Relaxed crystal structures

TaSe2 (P63/mmc), relaxed in optB88-vdW:
{"group": "P6_3/mmc", "cell": {"a": 3.49, "c": 25.361}, "sites": [["Ta", "2a", 0, 0, 0], ["Ta", "2b", 0, 0, 0.25], ["Se", "4f", "1/3", "2/3", 0.0656], ["Se", "4f", "1/3", "2/3", 0.6841]]}

VSe2 (P63/mmc), relaxed in optB88-vdW:
{"group": "P6_3/mmc", "cell": {"a": 3.36, "c": 25.096}, "sites": [["V", "2a", 0, 0, 0], ["V", "2b", 0, 0, 0.25], ["Se", "4f", "1/3", "2/3", 0.0626], ["Se", "4f", "1/3", "2/3", 0.6866]]}
